Relaxed structures from a DFT study of these cases:
- an O vacancy with added F near the interface of amorphous HfO2 on amorphous In3GaZn2O8
- an O vacancy near the interface of amorphous HfO2 on amorphous In3GaZn2O8

They can include metastable forms and reference structures, such as a clean host or a free molecule. Learned potentials proposed many of the starting structures, and made any amorphous part.

A periodic cell (FGa10Hf40In30O160Zn20, charge -1), relaxed in r2SCAN:
261
Lattice="11 0 0 0 11 0 0 0 26.6804" pbc="T T T"
O 4.374 5.787 0.321
In 1.756 9.264 0.267
O 5.071 0.072 0.571
O 3.511 8.289 0.736
Ga 0.848 4.103 0.756
In 9.639 1.872 0.95
O 10.538 5.417 0.955
Zn 5.059 1.937 1.117
O 0.457 7.786 1.145
O 7.023 5.339 1.423
Zn 6.935 7.426 1.426
O 7.43 9.667 1.489
O 8.886 7.367 1.611
In 9.629 9.413 1.798
O 0.599 2.634 1.932
O 0.709 10.223 1.904
In 1.886 0.967 1.993
O 1.974 5.072 1.986
In 4.879 9.532 1.973
In 3.675 6.535 2.109
Zn 7.226 0.456 2.231
In 8.895 5.281 2.343
O 3.569 2.178 2.446
Zn 5.955 4.154 2.45
Ga 0.752 6.457 2.433
O 9.244 0.432 2.481
O 6.442 2.308 2.515
O 9.15 3.216 2.762
O 5.404 7.632 2.764
O 3.133 10.423 2.945
Zn 3.036 3.828 3.299
O 2.135 7.349 3.317
O 4.615 5.041 3.458
O 5.796 10.743 3.536
O 10.519 5.925 3.689
In 1.536 9.259 3.699
Zn 4.243 0.871 3.847
O 10.267 9.098 3.892
Zn 7.763 2.44 3.971
In 10.998 3.388 3.992
O 7.886 5.623 4.237
O 0.695 1.277 4.265
In 9.942 0.136 4.512
In 5.768 6.587 4.664
In 9.236 7.383 4.659
O 1.857 3.964 4.785
O 8.006 0.699 4.944
O 7.281 8.101 4.875
In 6.635 9.953 5.305
O 3.489 1.344 5.501
O 9.772 3.635 5.634
O 7.03 3.095 5.674
O 3.833 6.912 5.671
O 1.839 9.316 5.754
Ga 8.069 4.647 5.852
In 1.53 1.134 6.234
In 2.598 5.273 6.223
O 4.736 9.707 6.314
O 6.301 5.509 6.361
O 10.644 0.029 6.512
O 9.885 7.929 6.547
Ga 3.343 8.471 6.511
Ga 4.248 0.403 6.911
Zn 5.479 3.582 6.864
In 7.608 1.424 6.955
Zn 0.307 9.16 6.969
O 7.447 10.348 7.193
O 5.552 1.568 7.417
O 8.805 5.301 7.439
O 3.809 4.23 7.495
O 0.986 5.52 7.458
In 10.557 3.96 7.665
O 2.717 0.279 7.898
O 0.835 2.241 7.912
Ga 9.11 7.044 7.921
O 9.06 2.31 8.074
Zn 6.327 6.045 8.177
O 2.812 8.077 8.234
In 10.287 0.562 8.556
O 7.501 7.541 8.726
O 6.314 4.06 8.793
O 0.472 9.748 8.845
Zn 1.444 6.705 8.96
In 7.001 9.654 9.078
O 10.374 7 9.267
Zn 5.404 1.293 9.432
Zn 2.1 1.913 9.357
In 2.619 9.766 9.512
In 4.292 4.431 9.555
O 4.97 10.362 9.567
O 7.274 1.18 9.704
O 9.024 10.007 9.708
In 7.992 3.324 9.753
O 10.011 4.207 9.787
O 5.246 6.405 9.827
O 3.961 2.413 9.88
O 2.62 5.61 10.202
Ga 10.472 8.774 10.225
O 10.398 1.181 10.512
O 2.284 0.422 10.737
Ga 9.751 5.874 10.748
O 1.304 7.993 10.66
In 6.969 7.038 11.01
In 3.721 7.147 11.121
O 1.617 2.924 11.155
O 7.959 5.221 11.159
O 6.65 9.083 11.164
In 8.508 0.525 11.258
O 9.114 7.623 11.311
O 3.535 9.127 11.519
In 10.574 2.998 11.619
Ga 5.137 10.096 11.556
Zn 0.73 0.349 11.838
O 8.46 2.656 11.769
In 3.533 1.889 11.928
O 10.749 9.658 12.027
O 4.044 4.047 12.075
In 2.003 4.74 12.076
O 10.837 5.218 12.129
O 5.415 0.869 12.215
O 5.369 6.747 12.548
In 1.281 8.298 12.728
Zn 7.981 4.164 12.899
O 10.777 1.45 13.146
O 2.571 6.549 13.09
In 9.084 8.757 13.084
O 8.072 10.685 13.079
Ga 4.931 5.089 13.275
O 2.594 0.986 13.575
O 5.178 9.821 13.627
O 6.361 4.128 13.848
O 10.656 7.466 13.823
O 1.148 3.85 13.886
Zn 5.814 8.02 14.022
O 7.674 7.687 14.084
Hf 6.321 0.403 14.224
Hf 10.903 5.53 14.298
Zn 3.344 10.332 14.298
O 9.173 4.483 14.381
O 2.235 8.75 14.522
Zn 9.724 0.658 14.665
Hf 1.137 1.98 14.715
O 4.252 5.286 14.999
O 5.204 1.942 15.08
Hf 3.051 7.002 15.297
O 8.017 0.484 15.433
O 0.427 10.89 15.359
Zn 8.223 6.733 15.607
O 10.386 2.371 15.67
O 1.41 5.863 15.686
O 4.836 7.95 15.71
Hf 5.754 3.919 15.814
O 5.76 10.69 16.109
O 2.405 2.381 16.23
O 9.932 5.926 16.18
O 3.046 10.655 16.259
O 7.447 2.864 16.43
Hf 9.263 3.839 16.435
O 6.863 5.495 16.421
Hf 1.29 9.713 16.72
Hf 4.256 1.151 16.771
O 2.276 7.839 17.066
O 7.629 7.982 17.077
Hf 5.787 8.931 17.212
Hf 7.791 0.983 17.352
O 4.505 3.452 17.357
O 10.698 8.297 17.407
Hf 0.576 6.397 17.52
O 0.159 4.111 17.584
O 9.47 10.722 17.706
Hf 2.118 3.38 17.958
O 5.88 1.302 18.212
O 9.256 2.136 18.241
O 8.671 4.708 18.213
Hf 7.077 6.005 18.387
Hf 9.009 8.839 18.404
O 3.333 1.657 18.53
O 2.113 5.415 18.494
O 5.337 7.379 18.484
O 7.211 10.1 18.533
O 1.255 10.641 18.517
O 4.528 9.894 18.567
O 0.922 2.162 19.137
Hf 10.497 0.604 19.246
O 6.088 4.65 19.321
Hf 5.119 2.935 19.408
Hf 10.061 3.723 19.443
O 10.717 5.937 19.502
O 8.334 7.192 19.52
Hf 3.802 8.207 19.6
F 3.138 3.741 19.824
O 1.7 7.796 19.865
Hf 5.972 10.874 20.04
Hf 2.486 0.725 20.102
O 10.029 9.499 20.054
O 6.82 2.114 20.362
Hf 1.628 5.791 20.537
O 4.466 1.114 20.719
O 9.84 1.979 20.703
O 3.811 6.461 20.655
O 8.682 4.485 20.792
O 2.766 9.823 20.856
O 0.641 0.24 21.039
O 0.484 4.05 21.028
O 5.118 9.102 20.984
Hf 9.35 6.343 21.156
Hf 0.762 9.107 21.221
O 4.992 3.63 21.43
O 7.351 10.659 21.414
O 2.333 2.023 21.752
Hf 7.227 3.406 21.811
O 0.179 7.014 21.858
Hf 0.339 2.209 22.063
O 8.099 7.667 22.079
Hf 4.514 5.551 22.323
O 6.553 5.332 22.428
O 2.326 5.656 22.474
Hf 4.169 2.168 22.713
Hf 3.924 9.223 22.678
Hf 8.291 9.555 22.66
O 10.301 9.418 22.831
O 2.008 8.587 22.879
O 9.06 5.567 23.13
O 4.249 0.107 23.175
O 8.783 2.762 23.216
O 6.199 2.305 23.314
O 4.817 7.437 23.305
O 0.662 0.699 23.744
O 4.01 4.083 23.655
O 0.414 3.265 23.819
Hf 7.394 6.635 23.817
Hf 1.38 6.841 23.773
O 8.691 10.975 24.249
O 7.384 8.685 24.279
Hf 9.711 4.244 24.522
O 3.254 1.885 24.641
Hf 7.582 1.737 24.667
Hf 10.571 10.272 24.705
O 3.784 9.259 24.902
O 6.185 0.194 24.967
O 5.818 5.841 24.98
O 0.019 5.906 24.96
O 2.858 6.317 25.015
Hf 4.177 0.174 25.329
Hf 1.188 1.929 25.282
O 0.624 8.512 25.259
O 8.473 6.229 25.546
O 8.098 3.5 25.558
Hf 3.866 4.341 25.622
Hf 4.529 7.405 25.585
Hf 7.347 9.91 26.082
O 10.873 0.606 26.218
O 10.631 3.163 26.209
O 9.346 9.17 26.24
O 2.189 3.538 26.311
Zn 6.798 4.721 26.291
O 5.317 3.201 26.391
Hf 10.107 7.12 26.367
O 2.404 0.328 26.543
O 6.085 8.32 26.545
O 7.965 0.963 26.664

A periodic cell (FGa10Hf40In30O160Zn20, net moment 1 μB), relaxed in r2SCAN:
261
Lattice="11 0 0 0 11 0 0 0 26.6804" pbc="T T T"
O 4.372 5.783 0.324
In 1.757 9.264 0.273
O 5.083 0.063 0.568
O 3.511 8.285 0.738
Ga 0.847 4.103 0.757
In 9.641 1.867 0.952
O 10.537 5.415 0.953
Zn 5.069 1.93 1.115
O 0.457 7.785 1.148
O 7.023 5.334 1.426
Zn 6.937 7.421 1.43
O 7.433 9.667 1.494
O 8.887 7.365 1.614
In 9.633 9.409 1.801
O 0.599 2.631 1.928
O 0.713 10.22 1.909
In 1.888 0.966 1.997
O 1.974 5.068 1.988
In 4.882 9.527 1.976
In 3.678 6.53 2.115
Zn 7.23 0.448 2.248
In 8.897 5.277 2.342
O 3.574 2.175 2.439
Ga 0.755 6.455 2.435
O 9.248 0.427 2.48
O 6.442 2.3 2.519
Zn 5.956 4.147 2.454
O 9.153 3.212 2.762
O 5.408 7.627 2.767
O 3.139 10.421 2.946
Zn 3.038 3.822 3.294
O 2.138 7.344 3.323
O 4.617 5.035 3.463
O 5.799 10.735 3.543
O 10.524 5.916 3.69
In 1.546 9.255 3.703
Zn 4.252 0.873 3.837
O 10.276 9.092 3.897
Zn 7.769 2.437 3.968
In 0.001 3.388 3.986
O 7.892 5.617 4.239
O 0.701 1.276 4.262
In 9.952 0.132 4.507
In 5.777 6.579 4.662
In 9.244 7.377 4.66
O 1.862 3.946 4.787
O 8.014 0.691 4.941
O 7.29 8.091 4.886
In 6.645 9.944 5.307
O 3.496 1.34 5.495
O 9.779 3.626 5.636
O 7.04 3.089 5.673
O 3.844 6.902 5.677
O 1.856 9.309 5.761
Ga 8.079 4.641 5.851
In 1.539 1.139 6.226
In 2.607 5.263 6.212
O 4.75 9.696 6.328
O 6.309 5.499 6.361
O 10.66 0.023 6.51
Ga 3.356 8.459 6.516
O 9.898 7.919 6.552
Ga 4.256 0.396 6.896
In 7.622 1.419 6.944
Zn 5.486 3.576 6.851
Zn 0.318 9.153 6.964
O 7.466 10.344 7.194
O 5.563 1.558 7.408
O 8.811 5.288 7.446
O 3.815 4.215 7.489
O 1.001 5.504 7.46
In 10.565 3.951 7.657
O 2.736 0.284 7.905
O 0.842 2.232 7.917
Ga 9.128 7.029 7.923
O 9.069 2.3 8.08
Zn 6.341 6.041 8.17
O 2.833 8.065 8.246
In 10.299 0.553 8.545
O 7.519 7.528 8.738
O 6.323 4.058 8.797
O 0.491 9.741 8.849
Zn 1.46 6.69 8.953
In 7.018 9.639 9.07
Zn 2.128 1.902 9.339
O 10.394 6.984 9.27
Zn 5.413 1.28 9.406
In 4.303 4.431 9.538
In 2.642 9.762 9.507
O 4.993 10.347 9.58
O 7.279 1.172 9.705
O 9.04 9.993 9.707
In 7.996 3.313 9.751
O 10.016 4.198 9.791
O 5.254 6.406 9.822
O 3.982 2.411 9.875
O 2.631 5.594 10.215
Ga 10.489 8.759 10.212
O 10.405 1.163 10.508
O 2.308 0.415 10.741
O 1.325 7.98 10.665
Ga 9.764 5.857 10.756
In 6.977 7.027 11.002
In 3.721 7.15 11.104
In 8.504 0.501 11.245
O 1.637 2.906 11.165
O 7.972 5.208 11.19
O 6.696 9.088 11.187
O 9.129 7.604 11.3
O 3.56 9.124 11.533
In 10.588 2.988 11.589
Ga 5.165 10.088 11.556
Zn 0.727 0.324 11.789
O 8.476 2.632 11.769
In 3.567 1.882 11.909
O 10.755 9.641 12.036
O 4.058 4.03 12.102
In 2.022 4.723 12.089
O 10.845 5.187 12.147
O 5.449 0.865 12.226
O 5.366 6.746 12.541
In 1.264 8.26 12.73
Zn 7.991 4.12 12.908
O 10.807 1.446 13.137
O 2.565 6.538 13.117
In 9.081 8.723 13.063
O 8.152 10.703 13.117
Ga 4.949 5.092 13.279
O 2.66 0.97 13.581
O 5.206 9.823 13.633
O 10.639 7.412 13.821
O 1.173 3.811 13.904
O 6.385 4.146 13.874
Zn 5.802 8.009 14.019
O 7.663 7.68 14.074
Hf 6.313 0.429 14.234
Hf 10.914 5.477 14.316
Zn 3.381 10.278 14.303
O 9.237 4.306 14.407
Zn 9.669 0.595 14.526
O 2.187 8.763 14.528
Hf 1.219 1.905 14.657
O 4.264 5.306 15.006
O 5.188 1.96 15.088
Hf 3.029 7.003 15.293
O 8.005 0.533 15.438
O 0.388 10.992 15.398
O 10.299 2.42 15.574
Zn 8.223 6.803 15.626
O 1.399 5.849 15.697
O 4.806 7.97 15.702
Hf 5.731 3.931 15.829
O 5.744 10.707 16.108
O 2.357 2.367 16.238
O 9.892 5.929 16.16
O 3.022 10.662 16.244
O 6.938 5.463 16.423
O 7.392 2.867 16.479
Hf 9.16 3.907 16.527
Hf 1.271 9.722 16.73
Hf 4.237 1.157 16.783
O 2.236 7.854 17.055
O 7.597 7.996 17.086
Hf 5.753 8.953 17.215
O 4.458 3.459 17.348
Hf 7.769 0.989 17.358
O 10.665 8.31 17.396
Hf 0.554 6.407 17.527
O 0.128 4.117 17.56
O 9.445 10.741 17.725
Hf 2.107 3.394 17.957
O 9.293 2.179 18.149
O 5.854 1.305 18.215
O 8.655 4.752 18.275
Hf 7.04 6.05 18.396
Hf 8.987 8.854 18.424
O 3.318 1.667 18.537
O 2.091 5.426 18.486
O 5.312 7.39 18.476
O 7.185 10.106 18.531
O 1.25 10.648 18.51
O 4.5 9.905 18.561
O 0.914 2.177 19.128
Hf 10.5 0.613 19.244
O 6.056 4.667 19.285
Hf 5.105 2.945 19.414
Hf 10.075 3.739 19.465
O 10.71 5.94 19.5
O 8.312 7.208 19.529
Hf 3.785 8.223 19.619
F 3.122 3.757 19.824
O 1.691 7.806 19.863
O 10.03 9.507 20.049
Hf 2.482 0.739 20.119
Hf 5.962 10.882 20.053
O 6.821 2.133 20.343
Hf 1.624 5.802 20.548
O 4.459 1.126 20.725
O 9.826 1.988 20.672
O 3.802 6.471 20.657
O 8.687 4.485 20.808
O 2.755 9.834 20.861
O 0.628 0.249 21.034
O 0.481 4.053 21.031
O 5.109 9.116 20.985
Hf 9.339 6.35 21.174
Hf 0.754 9.111 21.234
O 4.989 3.637 21.425
O 7.352 10.668 21.409
O 2.318 2.029 21.761
Hf 7.227 3.408 21.818
O 0.176 7.016 21.852
Hf 0.32 2.206 22.077
O 8.09 7.674 22.084
Hf 4.512 5.559 22.331
O 6.553 5.333 22.427
O 2.322 5.661 22.477
Hf 4.165 2.176 22.721
Hf 3.919 9.226 22.694
Hf 8.282 9.562 22.669
O 10.293 9.418 22.83
O 2.004 8.59 22.881
O 9.057 5.575 23.134
O 4.243 0.113 23.176
O 8.796 2.755 23.205
O 6.199 2.306 23.307
O 4.82 7.441 23.304
O 0.649 0.705 23.74
O 4.01 4.088 23.655
O 0.418 3.271 23.818
Hf 7.387 6.641 23.828
Hf 1.379 6.843 23.787
O 8.692 10.978 24.247
O 7.377 8.691 24.283
Hf 9.714 4.246 24.524
O 3.254 1.89 24.643
Hf 7.583 1.736 24.668
Hf 10.567 10.271 24.712
O 3.787 9.261 24.902
O 6.186 0.198 24.963
O 5.813 5.84 24.981
O 0.016 5.906 24.963
O 2.859 6.319 25.016
Hf 4.178 0.178 25.334
Hf 1.188 1.929 25.284
O 0.624 8.511 25.26
O 8.092 3.507 25.542
Hf 3.867 4.338 25.626
O 8.468 6.235 25.55
Hf 4.529 7.406 25.596
Hf 7.342 9.915 26.092
O 10.878 0.601 26.219
O 10.627 3.159 26.206
O 9.343 9.172 26.24
O 2.186 3.54 26.308
Zn 6.795 4.72 26.295
O 5.318 3.195 26.387
Hf 10.104 7.121 26.373
O 2.407 0.328 26.543
O 6.087 8.317 26.55
O 7.968 0.967 26.659

A periodic cell (FGa10Hf40In30O160Zn20, charge +1), relaxed in r2SCAN:
261
Lattice="11 0 0 0 11 0 0 0 26.6804" pbc="T T T"
O 4.491 5.714 0.211
In 1.778 9.271 0.303
O 5.082 0.032 0.554
O 3.531 8.245 0.692
Ga 0.863 4.11 0.759
O 10.549 5.417 0.931
In 9.636 1.866 0.985
Zn 5.098 1.93 1.086
O 0.467 7.792 1.16
O 7.055 5.308 1.378
Zn 6.946 7.405 1.398
O 7.409 9.668 1.475
O 8.893 7.368 1.6
In 9.635 9.406 1.816
O 0.606 2.649 1.929
O 0.722 10.223 1.919
O 2.011 5.078 1.952
In 3.727 6.479 2.021
In 4.885 9.512 1.991
In 1.878 0.976 2.057
Zn 7.231 0.422 2.312
In 8.918 5.279 2.332
O 3.596 2.171 2.418
Ga 0.801 6.462 2.444
O 9.244 0.41 2.488
O 6.453 2.284 2.508
Zn 6.019 4.142 2.469
O 5.421 7.601 2.72
O 9.156 3.209 2.76
O 3.147 10.41 2.937
Zn 3.07 3.816 3.297
O 2.21 7.35 3.27
O 4.645 5.029 3.422
O 5.799 10.714 3.56
O 10.548 5.919 3.674
In 1.565 9.233 3.717
Zn 4.265 0.873 3.835
O 10.284 9.083 3.897
Zn 7.781 2.438 3.981
In 0.006 3.402 3.998
O 7.902 5.613 4.219
O 0.706 1.278 4.251
In 9.959 0.122 4.526
In 5.763 6.586 4.65
In 9.246 7.37 4.668
O 1.876 3.968 4.767
O 8.017 0.687 4.943
O 7.285 8.092 4.85
In 6.648 9.934 5.338
O 3.493 1.337 5.483
O 9.776 3.633 5.634
O 7.035 3.091 5.67
O 3.847 6.902 5.683
Ga 8.071 4.649 5.849
O 1.852 9.274 5.768
In 1.539 1.162 6.236
In 2.601 5.269 6.226
O 6.309 5.507 6.345
O 4.747 9.697 6.335
O 10.673 0.032 6.516
Ga 3.361 8.453 6.538
O 9.882 7.938 6.553
Ga 4.25 0.401 6.898
Zn 5.482 3.579 6.86
In 7.613 1.428 6.957
Zn 0.317 9.155 6.978
O 7.471 10.351 7.21
O 5.555 1.562 7.414
O 8.809 5.308 7.433
O 3.808 4.217 7.493
O 0.99 5.525 7.459
In 10.556 3.968 7.668
O 2.72 0.291 7.89
O 0.839 2.254 7.919
Ga 9.114 7.049 7.929
O 9.063 2.312 8.083
Zn 6.334 6.05 8.159
O 2.833 8.072 8.271
In 10.291 0.559 8.557
O 7.503 7.547 8.734
O 6.316 4.067 8.785
O 0.48 9.745 8.858
Zn 1.437 6.705 8.966
In 7.007 9.667 9.093
O 10.377 7.006 9.277
Zn 5.396 1.295 9.425
Zn 2.108 1.93 9.357
In 4.295 4.435 9.547
In 2.62 9.79 9.505
O 4.955 10.361 9.584
O 7.265 1.181 9.712
O 9.032 10.01 9.73
In 7.988 3.333 9.752
O 10.015 4.223 9.793
O 5.245 6.408 9.809
O 3.964 2.421 9.892
O 2.622 5.611 10.219
Ga 10.482 8.774 10.244
O 10.403 1.185 10.511
O 2.288 0.436 10.738
O 1.302 7.973 10.695
Ga 9.764 5.887 10.767
In 6.972 7.045 10.989
In 3.717 7.178 11.064
O 1.621 2.932 11.187
O 7.966 5.236 11.158
O 6.638 9.084 11.173
In 8.508 0.538 11.26
O 9.123 7.631 11.328
In 10.574 3.013 11.585
O 3.508 9.133 11.558
Ga 5.12 10.096 11.556
Zn 0.726 0.352 11.825
O 8.466 2.671 11.772
In 3.529 1.892 11.937
O 4.028 4.045 12.097
In 2.002 4.762 12.094
O 10.765 9.663 12.057
O 5.406 0.864 12.232
O 10.836 5.222 12.165
O 5.345 6.756 12.528
In 1.302 8.316 12.764
Zn 8.022 4.197 12.892
O 10.759 1.459 13.141
In 9.092 8.762 13.094
O 8.074 10.696 13.084
O 2.521 6.55 13.195
Ga 4.942 5.097 13.254
O 2.578 0.969 13.586
O 5.156 9.809 13.631
O 6.381 4.132 13.816
O 1.165 3.875 13.93
O 10.672 7.486 13.87
Zn 5.813 8.013 14.001
O 7.676 7.717 14.113
Hf 6.311 0.383 14.2
Hf 10.945 5.567 14.349
Zn 3.333 10.316 14.314
O 9.172 4.572 14.409
O 2.192 8.751 14.64
Zn 9.698 0.662 14.653
Hf 1.101 1.99 14.663
O 4.281 5.286 14.997
O 5.195 1.938 15.063
Hf 3.07 6.973 15.33
O 8.003 0.464 15.439
O 0.394 10.89 15.378
Zn 8.26 6.746 15.608
O 10.365 2.393 15.677
O 4.837 7.941 15.702
Hf 5.79 3.929 15.763
O 1.457 5.827 15.818
O 5.725 10.685 16.092
O 2.394 2.345 16.2
O 9.977 5.97 16.235
O 3.031 10.674 16.292
O 7.447 2.849 16.433
Hf 9.233 3.877 16.417
O 6.905 5.479 16.419
Hf 4.237 1.198 16.729
Hf 1.289 9.72 16.689
O 7.605 7.963 17.096
O 2.348 7.797 17.206
Hf 5.764 8.935 17.199
Hf 7.771 0.965 17.338
O 4.549 3.411 17.3
O 10.726 8.284 17.44
O 0.114 4.126 17.569
Hf 0.62 6.424 17.614
O 9.452 10.702 17.693
Hf 1.984 3.334 17.87
O 5.814 1.255 18.145
O 8.648 4.699 18.22
O 9.225 2.106 18.296
Hf 7.048 6.006 18.392
Hf 8.99 8.822 18.391
O 5.296 7.374 18.471
O 7.189 10.092 18.529
O 1.215 10.719 18.495
O 3.284 1.882 18.646
O 4.487 9.885 18.562
O 2.17 5.164 18.738
Hf 10.436 0.589 19.241
O 0.824 2.212 19.181
Hf 5.175 2.901 19.28
O 5.992 4.658 19.282
Hf 10.079 3.742 19.423
O 10.695 5.897 19.523
O 8.314 7.191 19.536
Hf 3.705 8.178 19.515
O 1.597 7.756 19.838
O 9.983 9.532 20.045
Hf 5.913 10.808 20.026
Hf 2.427 0.739 20.114
O 6.782 2.046 20.229
O 4.451 1.11 20.713
O 8.653 4.454 20.745
Hf 1.565 5.809 20.656
O 3.748 6.509 20.681
O 9.655 2.02 20.811
O 2.683 9.816 20.812
O 0.568 0.276 21.036
F 4.156 3.696 20.997
O 5.054 9.111 20.966
O 0.437 4.04 21.101
Hf 9.287 6.321 21.167
Hf 0.687 9.116 21.231
O 7.335 10.707 21.399
Hf 7.77 2.911 21.687
O 2.292 1.993 21.76
O 6.617 5.945 21.902
O 0.122 7.003 21.895
Hf 0.287 2.205 22.152
O 6.386 4.526 22.223
O 8.268 7.752 22.155
Hf 4.53 5.664 22.353
O 2.337 5.691 22.535
Hf 3.84 9.254 22.633
Hf 4.161 2.117 22.684
Hf 8.281 9.644 22.689
O 10.294 9.506 22.84
O 1.935 8.618 22.869
O 6.289 2.2 23.067
O 8.959 5.448 23.108
O 4.193 0.117 23.178
O 9.029 2.536 23.334
O 4.658 7.492 23.298
O 4.076 4.032 23.525
O 0.655 0.719 23.777
Hf 7.458 6.706 23.831
Hf 1.373 6.879 23.827
O 0.499 3.306 23.854
O 7.334 8.719 24.259
O 8.654 10.97 24.314
O 3.271 1.921 24.612
Hf 9.748 4.241 24.554
Hf 7.527 1.755 24.709
O 5.805 5.829 24.725
Hf 10.553 10.282 24.75
O 10.981 5.93 24.94
O 3.74 9.27 24.902
O 6.149 0.222 24.951
O 2.848 6.274 25.04
Hf 4.149 0.175 25.344
Hf 1.187 1.926 25.323
O 0.623 8.523 25.283
O 8.03 3.579 25.442
Hf 3.861 4.271 25.516
O 8.464 6.298 25.545
Hf 4.519 7.413 25.537
Hf 7.318 9.931 26.093
O 10.605 3.156 26.217
Zn 6.717 4.762 26.239
O 9.325 9.18 26.247
O 10.864 0.606 26.252
O 5.336 3.118 26.255
O 2.195 3.542 26.299
Hf 10.109 7.144 26.397
O 2.4 0.357 26.544
O 6.109 8.263 26.487
O 7.944 1.013 26.657
